Relaxed structures from a DFT study of an O vacancy holding one H in amorphous Ga-Zn oxide (Ga:Zn = 1:5)

They can include metastable forms and reference structures, such as a clean host or a free molecule. Learned potentials proposed many of the starting structures, and made any amorphous part.

A periodic cell (Ga12HO77Zn60, charge +1), relaxed in r2SCAN:
150
Lattice="12.4306 0 0 0 12.4306 0 0 0 12.4306" pbc="T T T"
O 4.79 3.076 0.205
Zn 5.204 4.997 0.616
O 9.308 6.619 0.727
Ga 7.718 7.512 0.71
Zn 5.83 1.542 0.859
Zn 0.35 1.596 0.929
Zn 3.152 2.393 0.937
Ga 3.906 11.326 0.925
O 5.59 10.631 1.044
Zn 10.044 3.013 1.09
Zn 0.471 7.143 1.081
O 0.879 9.081 1.132
Zn 10.134 12.005 1.314
O 4.112 0.655 1.539
O 10.004 9.975 1.555
O 11.899 0.146 1.862
O 1.623 2.718 2.013
O 3.875 7.918 1.989
H 2.923 10.693 2.073
Zn 10.37 6.011 2.195
O 7.282 8.447 2.245
Zn 11.708 9.421 2.217
O 11.204 4.199 2.257
Zn 5.377 9.116 2.267
O 8.456 12.044 2.312
O 4.755 4.991 2.432
Zn 2.344 9.033 2.436
Zn 0.697 4.366 2.472
O 1.698 6.03 2.461
O 11.65 7.423 2.638
O 6.277 1.857 2.8
O 9.034 2.634 2.775
Ga 3.55 6.331 2.822
Zn 8.416 10.158 2.762
Ga 7.999 1.143 3.157
Zn 4.767 0.702 3.308
Zn 5.582 3.605 3.473
Ga 12.258 12.391 3.647
O 9.115 6.021 3.725
Zn 7.977 7.538 3.835
Zn 2.04 2.31 3.921
Zn 8.602 4.148 3.932
O 12.033 10.527 3.942
Zn 11.095 2.933 3.987
Zn 0.555 6.99 3.957
O 5.163 9.682 4.109
O 1.53 0.473 4.183
O 1.815 8.427 4.271
O 3.882 2.992 4.45
O 0.602 3.588 4.405
O 10.99 1.029 4.464
O 3.972 6.468 4.633
O 8.773 9.253 4.608
Zn 10.52 9.753 4.841
O 7.947 0.548 4.94
O 6.899 4.016 4.87
O 4.91 0.141 5.067
Zn 5.163 8.06 5.096
Zn 4.039 10.771 5.059
Zn 10.249 5.943 5.331
O 10.119 3.998 5.351
Zn 3.91 4.691 5.464
O 6.906 7.275 5.464
Zn 0.938 9.692 5.455
O 12.222 6.205 5.605
Zn 9.721 0.65 5.812
Ga 6.543 0.204 6.038
Zn 4.46 1.989 6.002
Ga 0.663 4.54 5.959
Zn 2.636 7.226 5.99
Zn 1.695 0.188 6.104
Zn 6.548 5.528 6.111
O 2.483 10.805 6.107
O 2.296 5.227 6.415
O 11.59 9.476 6.425
Zn 7.72 3.125 6.519
Zn 8.305 8.215 6.497
O 4.303 8.205 6.836
O 2.844 1.573 6.891
O 6.193 1.879 6.896
O 9.805 7.042 6.883
O 0.021 0.117 7.029
O 9.241 2.06 7.058
Zn 11.756 7.646 7.125
Zn 10.525 3.487 7.225
O 4.932 4.817 7.225
O 1.496 8.292 7.196
O 6.411 11.389 7.32
O 0.122 3.523 7.419
Zn 11.345 11.109 7.358
O 7.806 4.868 7.53
Zn 3.009 9.561 7.52
O 9.539 11.705 7.574
Zn 0.046 1.605 8.188
Zn 3.233 4.933 8.19
O 7.577 8.846 8.218
Zn 8.01 10.71 8.153
Zn 5.562 8.349 8.261
Zn 9.37 5.783 8.376
Zn 9.495 0.981 8.639
Ga 3.218 1.511 8.645
Zn 6.295 5.08 8.753
Zn 6.267 1.86 8.865
Zn 0.061 4.965 8.936
O 10.533 4.355 8.978
O 11.95 6.957 8.965
O 4.218 9.906 9.001
Zn 5.387 11.46 9.023
Zn 1.402 7.697 9.059
O 1.972 5.85 9.233
O 4.713 0.788 9.32
O 1.578 1.094 9.43
O 3.144 3.231 9.494
O 6.133 6.889 9.467
O 11.087 1.491 9.568
O 7.939 1.236 9.713
O 6.25 3.545 9.956
Zn 7.843 7.911 9.95
O 9.359 6.663 10.202
O 6.887 11.077 10.305
Ga 1.604 2.651 10.522
O 1.789 8.93 10.459
Ga 11.179 7.208 10.646
Zn 10.871 3.217 10.655
O 0.423 3.967 10.655
Ga 3.451 9.591 10.696
Zn 4.506 3.712 10.809
Zn 7.696 2.788 11.08
Zn 5.083 6.857 11.137
Zn 1.802 12.3 11.095
Ga 7.877 12.403 11.126
Zn 11.16 0.317 11.16
Zn 1.803 5.657 11.164
O 11.087 8.931 11.153
O 0.14 11.529 11.37
O 4.799 8.686 11.485
O 3.769 5.454 11.564
O 3.318 11.224 11.612
Zn 8.722 5.518 11.683
Zn 0.398 9.669 11.683
O 9.501 11.746 11.729
O 9.202 3.714 11.787
O 0.121 6.482 11.771
O 7.881 8.78 11.757
Zn 6.259 9.935 11.789
O 1.925 1.649 12.018
Zn 9.635 9.736 12.056
O 7.338 1.273 12.285
O 11.189 1.992 12.317
O 6.655 6.15 12.359

A periodic cell (Ga12HO77Zn60, charge +1), relaxed in HSE06:
150
Lattice="12.4306 0 0 0 12.4306 0 0 0 12.4306" pbc="T T T"
O 4.777 3.079 0.212
Zn 5.178 5.004 0.625
O 9.292 6.612 0.735
Ga 7.71 7.508 0.711
Zn 0.344 1.587 0.93
Zn 5.834 1.564 0.854
Zn 3.148 2.356 0.937
Ga 3.907 11.319 0.919
O 5.581 10.621 1.049
Zn 10.046 3.029 1.081
Zn 0.473 7.157 1.071
O 0.878 9.089 1.126
Zn 10.127 11.998 1.317
O 4.126 0.641 1.536
O 10.003 9.975 1.553
O 11.893 0.141 1.869
O 1.622 2.711 2.012
O 3.869 7.914 1.994
H 2.929 10.708 2.083
Zn 10.368 6.02 2.198
O 7.277 8.439 2.243
Zn 11.711 9.429 2.216
O 11.206 4.205 2.252
Zn 5.372 9.113 2.278
O 8.456 12.047 2.326
O 4.757 5.003 2.444
Zn 2.339 9.028 2.433
Zn 0.702 4.358 2.466
O 1.699 6.026 2.455
O 11.652 7.427 2.624
O 6.289 1.861 2.794
O 9.034 2.639 2.77
Ga 3.544 6.334 2.829
Zn 8.42 10.153 2.762
Ga 8.011 1.151 3.158
Zn 4.82 0.673 3.291
Zn 5.576 3.604 3.479
Ga 12.256 12.388 3.649
O 9.118 6.028 3.727
Zn 7.978 7.544 3.836
Zn 2.035 2.311 3.92
Zn 8.609 4.155 3.929
Zn 0.553 6.988 3.942
O 12.024 10.53 3.945
Zn 11.101 2.939 3.987
O 5.153 9.673 4.116
O 1.521 0.477 4.19
O 1.804 8.425 4.27
O 0.607 3.596 4.404
O 10.996 1.032 4.463
O 3.881 3.003 4.461
O 3.961 6.47 4.635
O 8.781 9.255 4.605
O 7.946 0.559 4.94
O 6.906 4.018 4.863
Zn 10.526 9.751 4.862
O 4.93 0.138 5.06
Zn 5.16 8.055 5.107
Zn 4.049 10.78 5.066
O 10.121 3.999 5.349
Zn 10.253 5.94 5.329
Zn 3.897 4.7 5.472
O 6.905 7.271 5.461
Zn 0.943 9.689 5.461
O 12.224 6.205 5.596
Zn 9.721 0.664 5.806
Ga 6.551 0.216 6.044
Zn 4.457 1.971 5.989
Ga 0.658 4.544 5.955
Zn 2.635 7.232 5.998
Zn 1.695 0.183 6.109
Zn 6.556 5.522 6.106
O 2.488 10.804 6.107
O 2.285 5.232 6.419
O 11.595 9.481 6.438
Zn 7.716 3.127 6.519
Zn 8.3 8.2 6.499
O 4.303 8.214 6.842
O 2.856 1.561 6.9
O 6.191 1.882 6.896
O 9.805 7.038 6.879
O 0.027 0.108 7.041
O 9.241 2.064 7.056
Zn 11.751 7.645 7.123
Zn 10.528 3.486 7.222
O 4.927 4.83 7.224
O 1.499 8.3 7.203
O 6.423 11.407 7.326
O 0.12 3.525 7.41
Zn 11.36 11.101 7.396
O 7.805 4.87 7.531
Zn 3.009 9.566 7.523
O 9.552 11.7 7.574
Zn 8.018 10.709 8.131
Zn 0.05 1.598 8.193
Zn 3.218 4.919 8.186
O 7.583 8.85 8.215
Zn 5.559 8.353 8.27
Zn 9.375 5.784 8.38
Zn 9.49 0.98 8.63
Ga 3.22 1.513 8.649
Zn 6.292 5.078 8.745
Zn 6.265 1.856 8.868
Zn 0.059 4.961 8.938
O 10.537 4.357 8.97
O 11.944 6.956 8.962
O 4.217 9.913 9.004
Zn 5.395 11.461 9.031
Zn 1.393 7.692 9.057
O 1.969 5.85 9.234
O 4.711 0.788 9.315
O 1.585 1.101 9.431
O 3.146 3.225 9.502
O 6.136 6.889 9.465
O 11.081 1.491 9.561
O 7.938 1.224 9.71
Zn 7.844 7.911 9.95
O 6.25 3.545 9.954
O 9.361 6.663 10.205
O 6.874 11.085 10.33
O 1.792 8.935 10.446
Ga 1.609 2.646 10.524
Ga 11.179 7.211 10.641
Zn 10.876 3.213 10.652
O 0.433 3.961 10.653
Ga 3.448 9.592 10.693
Zn 4.513 3.709 10.814
Zn 7.703 2.779 11.069
Zn 5.096 6.857 11.14
O 11.081 8.93 11.143
Zn 1.798 12.299 11.091
Ga 7.874 12.404 11.128
Zn 11.154 0.319 11.156
Zn 1.802 5.654 11.156
O 0.137 11.53 11.347
O 4.79 8.685 11.475
O 3.776 5.453 11.561
O 3.307 11.215 11.618
Zn 8.719 5.521 11.689
Zn 0.395 9.672 11.666
O 9.496 11.748 11.727
O 9.201 3.718 11.775
O 0.117 6.485 11.765
O 7.877 8.774 11.761
Zn 6.252 9.925 11.795
O 1.918 1.644 12.014
Zn 9.633 9.736 12.055
O 7.331 1.274 12.275
O 11.188 1.99 12.318
O 6.649 6.149 12.367

A periodic cell (Ga12O78Zn60), relaxed in r2SCAN:
150
Lattice="12.4306 0 0 0 12.4306 0 0 0 12.4306" pbc="T T T"
O 4.812 3.116 0.179
Zn 5.201 5.023 0.62
O 9.317 6.608 0.721
Ga 7.729 7.51 0.708
Zn 5.867 1.582 0.818
Zn 0.36 1.598 0.938
Zn 3.174 2.421 0.922
O 5.643 10.617 1.043
Ga 3.95 11.338 1.026
Zn 10.048 2.993 1.08
Zn 0.509 7.129 1.09
O 0.879 9.063 1.133
Zn 10.136 11.992 1.324
O 4.174 0.728 1.452
O 10.005 9.966 1.56
O 11.879 0.177 1.882
O 1.639 2.726 2.005
O 3.88 7.9 1.969
O 11.195 4.182 2.246
Zn 10.365 5.996 2.196
O 7.296 8.429 2.241
Zn 11.714 9.401 2.21
Zn 5.357 9.133 2.323
O 8.455 12.029 2.311
O 4.744 4.981 2.432
Zn 0.685 4.356 2.463
O 1.701 6.006 2.458
Zn 2.339 9.057 2.468
O 11.646 7.4 2.633
O 3.139 10.813 2.583
O 6.294 1.875 2.777
O 9.052 2.606 2.781
Ga 3.556 6.343 2.836
Zn 8.381 10.139 2.751
Zn 4.752 0.721 3.247
Ga 7.989 1.127 3.154
Zn 5.577 3.601 3.467
O 9.103 6.006 3.723
Ga 12.256 12.379 3.662
Zn 7.951 7.526 3.843
Zn 2.036 2.323 3.917
Zn 8.603 4.128 3.929
O 12.034 10.511 3.931
Zn 11.081 2.89 3.995
Zn 0.532 6.941 3.957
O 1.483 0.526 4.224
O 5.33 9.656 4.179
O 1.8 8.336 4.305
O 3.869 3.004 4.446
O 0.576 3.582 4.395
O 10.962 0.987 4.495
Zn 3.819 10.782 4.475
O 4.001 6.466 4.643
O 8.772 9.235 4.614
Zn 10.519 9.738 4.813
O 7.901 0.511 4.93
O 6.9 3.992 4.864
O 4.852 0.129 4.996
Zn 5.184 8.086 5.173
O 10.114 3.979 5.345
Zn 10.229 5.925 5.336
Zn 3.92 4.695 5.462
O 6.928 7.244 5.492
Zn 0.936 9.651 5.451
O 12.201 6.176 5.62
Zn 9.662 0.589 5.81
O 2.527 10.748 5.937
Ga 6.457 0.126 5.979
Zn 4.432 1.943 5.962
Ga 0.656 4.518 5.958
Zn 2.627 7.221 5.976
Zn 1.758 0.112 6.101
Zn 6.558 5.5 6.11
O 2.29 5.213 6.404
O 11.572 9.445 6.408
Zn 7.69 3.068 6.504
Zn 8.313 8.216 6.501
O 2.849 1.537 6.91
O 6.163 1.825 6.868
O 9.8 7.022 6.892
O 4.312 8.113 6.903
O 9.232 2.035 7.044
O 0.104 0.042 7.077
Zn 11.756 7.628 7.123
Zn 10.521 3.457 7.215
O 4.939 4.793 7.225
O 1.516 8.324 7.189
Zn 11.366 11.082 7.34
O 6.421 11.386 7.334
O 0.123 3.491 7.414
Zn 3.105 9.608 7.383
O 7.816 4.818 7.522
O 9.558 11.686 7.556
Zn 0.081 1.568 8.18
Zn 3.241 4.935 8.177
O 7.589 8.846 8.229
Zn 8.018 10.713 8.153
Zn 5.568 8.344 8.307
Zn 9.367 5.757 8.372
Zn 9.514 0.965 8.625
Ga 3.236 1.496 8.659
Zn 6.307 5.062 8.738
Zn 6.277 1.828 8.831
Zn 0.069 4.96 8.92
O 10.541 4.337 8.962
O 11.972 6.952 8.961
Zn 1.436 7.721 9.026
O 4.18 9.939 8.986
Zn 5.395 11.45 9.022
O 1.978 5.854 9.214
O 4.726 0.779 9.356
O 1.6 1.079 9.454
O 3.151 3.228 9.488
O 6.175 6.86 9.469
O 11.105 1.472 9.553
O 7.954 1.224 9.694
O 6.259 3.519 9.929
Zn 7.871 7.905 9.95
O 9.383 6.649 10.196
O 6.911 11.077 10.296
Ga 1.613 2.651 10.516
O 1.811 8.872 10.499
Zn 10.89 3.205 10.641
O 0.426 3.962 10.633
Ga 11.203 7.202 10.643
Ga 3.452 9.598 10.704
Zn 4.521 3.729 10.786
Zn 7.716 2.788 11.042
Zn 1.818 5.694 11.144
Zn 5.106 6.855 11.128
O 11.104 8.928 11.143
Ga 7.898 12.402 11.119
Zn 11.183 0.306 11.156
Zn 1.832 12.3 11.155
O 4.853 8.694 11.398
O 0.161 11.52 11.379
O 3.778 5.47 11.542
Zn 8.736 5.512 11.679
Zn 0.423 9.657 11.693
O 3.278 11.161 11.73
O 9.521 11.739 11.726
O 9.217 3.707 11.773
O 0.129 6.467 11.778
O 7.907 8.772 11.751
Zn 6.286 9.942 11.799
O 1.93 1.667 12.023
Zn 9.656 9.728 12.058
O 7.39 1.287 12.276
O 11.206 1.987 12.303
O 6.668 6.148 12.357

A periodic cell (Ga12HO77Zn60, net moment 1 μB), relaxed in r2SCAN:
150
Lattice="12.4306 0 0 0 12.4306 0 0 0 12.4306" pbc="T T T"
O 6.307 6.41 0.11
O 4.749 3.234 0.251
Ga 4.613 11.481 0.389
Zn 4.967 5.154 0.735
Ga 7.583 7.548 0.747
Zn 5.917 1.801 0.833
O 9.153 6.614 0.815
Zn 0.37 1.553 0.933
Zn 3.175 2.298 0.935
Zn 10.079 2.972 1.103
Zn 0.555 7.163 1.14
O 4.273 0.67 1.227
O 0.909 9.103 1.231
Zn 10.127 12.005 1.311
O 9.973 9.974 1.568
O 5.527 10.865 1.847
O 11.901 0.107 1.86
O 1.632 2.694 2
O 3.813 7.985 2.08
O 11.188 4.222 2.23
Zn 10.315 6.018 2.239
Zn 11.678 9.412 2.23
O 7.248 8.489 2.308
O 8.455 12.06 2.297
Zn 0.691 4.338 2.459
O 1.678 6.017 2.505
O 4.677 5.035 2.582
O 11.604 7.414 2.617
Zn 5.324 9.076 2.59
Zn 2.334 9.214 2.603
Zn 8.346 10.174 2.747
O 6.283 1.798 2.79
O 9.041 2.643 2.781
Zn 5.2 0.069 2.934
Ga 3.502 6.415 2.971
H 2.86 10.735 3.041
Ga 8.02 1.151 3.175
Zn 5.473 3.492 3.479
Ga 12.214 12.383 3.661
O 9.056 6.036 3.768
Zn 2.037 2.305 3.915
Zn 8.561 4.151 3.935
Zn 7.9 7.556 3.902
Zn 11.06 2.904 4.001
Zn 0.451 6.927 3.964
O 11.969 10.518 3.957
O 1.433 0.524 4.235
O 1.711 8.314 4.342
O 10.89 0.988 4.432
O 0.551 3.57 4.389
O 5.197 9.62 4.424
O 3.796 3.059 4.498
Zn 3.707 10.789 4.564
O 8.709 9.261 4.66
O 4.883 0.07 4.837
O 6.856 3.948 4.846
O 3.944 6.542 4.786
Zn 10.452 9.765 4.848
O 7.9 0.471 4.925
O 10.085 3.981 5.339
Zn 10.189 5.921 5.375
Zn 0.85 9.664 5.444
Zn 3.907 4.707 5.515
Zn 5.133 8.091 5.479
O 12.167 6.159 5.639
O 6.897 7.243 5.57
Zn 9.665 0.544 5.814
Zn 4.398 1.798 5.809
Ga 6.426 0.046 5.924
Ga 0.632 4.496 5.958
Zn 2.502 7.203 6.006
O 2.389 10.761 5.966
Zn 1.671 0.136 6.134
Zn 6.583 5.456 6.1
O 2.251 5.195 6.442
O 11.516 9.441 6.435
Zn 7.651 2.98 6.451
Zn 8.298 8.235 6.553
O 6.121 1.744 6.832
O 2.89 1.459 6.911
O 9.777 7.019 6.932
O 12.404 0.093 7.033
O 9.224 2.009 7.015
Zn 11.737 7.624 7.135
Zn 10.481 3.447 7.21
O 4.292 8.198 7.227
O 1.462 8.306 7.204
O 4.942 4.832 7.254
O 6.352 11.286 7.265
O 0.087 3.476 7.412
Zn 2.999 9.661 7.426
Zn 11.321 11.075 7.37
O 7.847 4.74 7.487
O 9.503 11.667 7.553
Zn 0.066 1.575 8.194
Zn 3.238 4.909 8.201
Zn 7.947 10.737 8.23
O 7.621 8.822 8.307
Zn 9.364 5.726 8.379
Zn 5.663 8.197 8.489
Zn 9.521 0.951 8.601
Ga 3.262 1.481 8.663
Zn 6.35 4.973 8.718
Zn 6.293 1.849 8.804
Zn 0.051 4.934 8.927
Zn 5.262 11.511 8.856
O 10.522 4.307 8.975
O 11.987 6.949 8.965
Zn 1.459 7.679 9.02
O 3.528 10.677 8.954
O 1.946 5.807 9.222
O 4.763 0.852 9.426
O 1.599 1.106 9.431
O 3.165 3.233 9.506
O 11.096 1.434 9.568
O 6.356 6.701 9.558
O 7.989 1.313 9.68
O 6.239 3.504 9.968
Zn 7.97 7.84 9.983
O 6.985 11.179 10.061
O 9.496 6.658 10.225
Ga 1.623 2.666 10.511
Ga 3.319 9.704 10.495
Zn 10.909 3.146 10.648
O 0.394 3.94 10.645
Ga 11.297 7.258 10.648
O 1.817 8.708 10.595
O 4.94 8.79 10.556
Zn 4.516 3.774 10.828
Zn 7.74 2.847 11.03
Ga 7.9 0.034 11.071
Zn 5.08 6.903 11.077
Zn 1.853 12.303 11.102
Zn 11.191 0.252 11.152
Zn 1.8 5.743 11.159
O 11.13 8.946 11.231
O 0.194 11.483 11.31
Zn 6.294 9.944 11.398
O 3.731 5.547 11.536
Zn 9.089 5.529 11.725
O 9.49 11.736 11.704
O 9.264 3.7 11.794
O 0.123 6.467 11.838
O 7.846 8.803 11.758
Zn 0.475 9.66 11.779
O 3.168 11.025 11.803
O 1.919 1.643 12
Zn 9.629 9.733 12.074
O 7.384 1.326 12.251
O 11.194 1.926 12.327

A periodic cell (Ga12HO77Zn60, net moment 1 μB), relaxed in HSE06:
150
Lattice="12.4306 0 0 0 12.4306 0 0 0 12.4306" pbc="T T T"
O 6.307 6.406 0.119
O 4.745 3.233 0.253
Ga 4.59 11.49 0.402
Zn 4.96 5.154 0.738
Ga 7.582 7.543 0.75
Zn 5.911 1.804 0.84
O 9.137 6.597 0.816
Zn 0.368 1.544 0.935
Zn 3.17 2.291 0.93
Zn 10.081 2.989 1.096
Zn 0.552 7.175 1.132
O 4.269 0.673 1.235
O 0.903 9.111 1.22
Zn 10.118 11.998 1.319
O 9.973 9.974 1.565
O 5.515 10.867 1.838
O 11.893 0.108 1.869
O 1.63 2.691 1.999
O 3.81 7.978 2.079
O 11.187 4.228 2.228
Zn 10.313 6.029 2.237
Zn 11.682 9.421 2.232
O 7.245 8.482 2.304
O 8.455 12.059 2.316
Zn 0.691 4.332 2.456
O 1.675 6.015 2.498
O 4.665 5.035 2.583
O 11.605 7.42 2.606
Zn 5.32 9.079 2.587
Zn 2.333 9.208 2.594
O 6.288 1.797 2.789
O 9.04 2.643 2.776
Zn 8.357 10.165 2.754
Zn 5.215 0.066 2.933
Ga 3.496 6.415 2.971
H 2.871 10.74 3.035
Ga 8.023 1.155 3.177
Zn 5.472 3.494 3.486
Ga 12.213 12.379 3.665
O 9.061 6.041 3.767
Zn 2.032 2.305 3.912
Zn 8.569 4.157 3.926
Zn 0.452 6.929 3.949
Zn 7.903 7.561 3.902
Zn 11.063 2.905 4.005
O 11.964 10.518 3.96
O 1.425 0.526 4.239
O 1.705 8.314 4.341
O 10.898 0.988 4.438
O 0.553 3.575 4.388
O 5.19 9.602 4.423
O 3.8 3.056 4.506
Zn 3.718 10.783 4.577
O 8.723 9.261 4.652
O 4.9 0.066 4.839
O 6.865 3.954 4.838
O 3.933 6.537 4.78
O 7.901 0.485 4.927
Zn 10.465 9.755 4.875
O 10.086 3.982 5.338
Zn 10.194 5.918 5.37
Zn 0.86 9.665 5.448
Zn 3.895 4.708 5.519
Zn 5.133 8.077 5.479
O 12.171 6.159 5.628
O 6.9 7.238 5.566
Zn 9.664 0.559 5.814
Zn 4.396 1.783 5.807
Ga 6.435 0.061 5.93
Ga 0.626 4.498 5.953
Zn 2.496 7.204 6.004
O 2.395 10.762 5.971
Zn 1.669 0.133 6.136
Zn 6.59 5.451 6.098
Zn 7.654 2.986 6.448
O 2.241 5.194 6.441
O 11.528 9.45 6.452
Zn 8.292 8.22 6.557
O 6.125 1.752 6.832
O 2.893 1.455 6.915
O 9.781 7.016 6.925
O 12.409 0.082 7.047
O 9.227 2.014 7.018
Zn 11.738 7.624 7.132
Zn 10.485 3.447 7.209
O 4.3 8.201 7.226
O 1.47 8.31 7.208
O 4.938 4.844 7.252
O 6.362 11.309 7.271
O 0.085 3.479 7.402
Zn 3.006 9.66 7.427
Zn 11.327 11.07 7.413
O 7.846 4.744 7.49
O 9.51 11.661 7.565
Zn 0.069 1.568 8.198
Zn 3.224 4.898 8.195
Zn 7.943 10.739 8.237
O 7.624 8.822 8.305
Zn 9.371 5.729 8.378
Zn 5.661 8.193 8.499
Zn 9.514 0.951 8.598
Ga 3.26 1.488 8.662
Zn 6.347 4.973 8.713
Zn 6.291 1.85 8.809
Zn 0.05 4.932 8.928
Zn 5.264 11.518 8.861
O 10.528 4.313 8.968
O 11.983 6.952 8.961
Zn 1.453 7.676 9.019
O 3.543 10.665 8.958
O 1.943 5.808 9.219
O 4.757 0.859 9.415
O 1.604 1.115 9.431
O 3.164 3.231 9.511
O 11.091 1.437 9.563
O 6.358 6.698 9.561
O 7.987 1.302 9.681
O 6.242 3.508 9.965
Zn 7.971 7.838 9.982
O 6.985 11.176 10.072
O 9.5 6.659 10.226
Ga 1.625 2.662 10.512
Ga 3.325 9.704 10.499
Zn 10.915 3.144 10.645
O 0.405 3.937 10.644
Ga 11.298 7.264 10.64
O 1.819 8.722 10.58
O 4.936 8.784 10.562
Zn 4.521 3.769 10.831
Zn 7.739 2.833 11.027
Ga 7.895 0.031 11.073
Zn 1.798 5.735 11.149
Zn 5.088 6.899 11.086
Zn 1.848 12.302 11.102
Zn 11.184 0.26 11.152
O 11.124 8.95 11.211
O 0.188 11.49 11.298
Zn 6.298 9.93 11.398
O 3.732 5.543 11.533
Zn 9.085 5.529 11.72
O 9.483 11.742 11.705
O 9.261 3.701 11.781
O 0.122 6.477 11.828
O 7.85 8.792 11.762
Zn 0.471 9.665 11.758
O 3.17 11.026 11.798
O 1.916 1.643 11.997
Zn 9.632 9.736 12.073
O 7.359 1.318 12.239
O 11.196 1.929 12.33

A periodic cell (Ga12HO77Zn60, charge -1), relaxed in r2SCAN:
150
Lattice="12.4306 0 0 0 12.4306 0 0 0 12.4306" pbc="T T T"
O 6.318 6.382 0.119
O 4.764 3.201 0.272
Ga 4.935 11.399 0.324
Zn 4.965 5.131 0.74
Ga 7.584 7.541 0.743
Zn 5.967 1.773 0.809
O 9.147 6.593 0.834
Zn 0.402 1.553 0.935
Zn 3.236 2.18 0.963
Zn 10.11 2.992 1.099
Zn 0.539 7.191 1.146
O 4.384 0.563 1.193
O 0.846 9.135 1.253
Zn 10.185 12.043 1.257
O 9.852 10.034 1.509
O 11.958 0.086 1.844
O 1.684 2.679 2.003
O 5.823 10.909 2.015
O 3.797 8.027 2.081
O 11.232 4.243 2.214
Zn 11.554 9.43 2.197
Zn 7.887 10.443 2.163
O 8.5 12.26 2.151
Zn 10.317 6.022 2.26
O 7.239 8.511 2.284
Zn 0.74 4.334 2.451
O 1.674 6.041 2.501
O 4.659 5.063 2.586
O 11.582 7.444 2.615
Zn 5.296 9.104 2.635
Zn 2.299 9.258 2.591
O 6.284 1.858 2.774
O 9.057 2.739 2.783
Zn 5.217 0.103 2.955
Ga 3.495 6.455 2.974
H 2.898 10.752 3.04
Ga 8.03 1.248 3.155
Zn 5.468 3.525 3.475
Ga 12.213 12.383 3.655
O 9.066 6.108 3.789
Zn 2.048 2.298 3.928
Zn 8.561 4.235 3.948
Zn 7.948 7.702 3.93
O 11.916 10.526 3.943
Zn 11.061 2.938 3.986
Zn 0.444 6.965 3.958
O 1.433 0.517 4.239
O 1.713 8.339 4.337
O 10.889 1.014 4.39
O 0.57 3.577 4.382
O 3.803 3.06 4.508
O 5.153 9.587 4.476
Zn 3.703 10.793 4.586
O 4.869 0.085 4.845
O 6.867 3.939 4.842
O 3.928 6.548 4.789
Zn 10.416 9.789 4.831
O 7.9 0.484 4.869
O 8.739 9.163 4.967
O 10.106 4.014 5.334
Zn 10.199 5.96 5.389
Zn 3.906 4.718 5.511
Zn 5.167 8.065 5.532
Zn 0.848 9.656 5.459
O 12.189 6.173 5.628
O 6.905 7.204 5.577
Zn 9.669 0.526 5.768
Zn 4.415 1.816 5.832
Ga 6.44 0.036 5.891
Ga 0.642 4.511 5.949
Zn 2.52 7.215 6.029
O 2.387 10.753 5.994
Zn 1.689 0.135 6.138
Zn 6.597 5.434 6.107
Zn 7.678 2.962 6.436
O 11.544 9.432 6.433
O 2.259 5.195 6.458
Zn 8.333 8.175 6.622
O 6.15 1.731 6.814
O 2.904 1.451 6.926
O 12.408 0.113 7.012
O 9.263 2.001 6.974
O 9.824 6.954 7.011
Zn 10.509 3.442 7.194
O 4.944 4.787 7.249
Zn 11.754 7.627 7.165
O 1.475 8.297 7.235
O 6.369 11.256 7.207
O 4.283 8.168 7.257
Zn 11.345 11.074 7.33
O 0.109 3.477 7.402
O 7.857 4.697 7.497
Zn 3.012 9.657 7.464
O 9.524 11.668 7.483
Zn 7.983 10.693 8.148
Zn 0.105 1.57 8.201
Zn 3.249 4.867 8.21
O 7.619 8.784 8.33
Zn 9.37 5.669 8.415
Zn 5.655 8.19 8.536
Zn 9.549 0.932 8.559
Ga 3.279 1.426 8.682
Zn 6.349 4.942 8.711
Zn 6.313 1.837 8.787
Zn 5.324 11.468 8.842
Zn 0.08 4.915 8.935
O 10.554 4.267 8.983
O 12.033 6.928 8.987
O 3.566 10.673 8.984
Zn 1.507 7.665 9.052
O 1.976 5.781 9.241
O 4.805 0.816 9.402
O 1.617 1.067 9.451
O 3.19 3.192 9.521
O 8.023 1.322 9.632
O 11.115 1.418 9.551
O 6.378 6.649 9.562
O 7.086 11.145 9.935
O 6.246 3.48 9.967
Zn 7.977 7.808 9.988
O 9.523 6.633 10.241
Ga 1.649 2.619 10.523
O 4.99 8.755 10.495
Zn 10.933 3.12 10.647
O 1.871 8.705 10.615
Ga 3.386 9.713 10.554
O 0.429 3.906 10.655
Ga 11.32 7.237 10.656
Zn 4.533 3.743 10.847
Ga 7.906 0.01 11.004
Zn 7.78 2.839 10.992
Zn 11.237 0.233 11.117
Zn 5.104 6.89 11.079
Zn 1.817 5.708 11.176
O 11.165 8.93 11.23
Zn 1.958 12.234 11.236
O 0.246 11.486 11.32
Zn 6.334 10.004 11.381
O 3.75 5.524 11.546
O 9.52 11.739 11.624
Zn 9.096 5.519 11.743
O 7.865 8.778 11.738
O 9.292 3.691 11.787
Zn 0.513 9.655 11.77
O 0.144 6.45 11.854
O 3.256 10.966 11.914
O 1.959 1.613 12.022
Zn 9.64 9.744 12.002
O 7.399 1.319 12.177
O 11.216 1.909 12.337
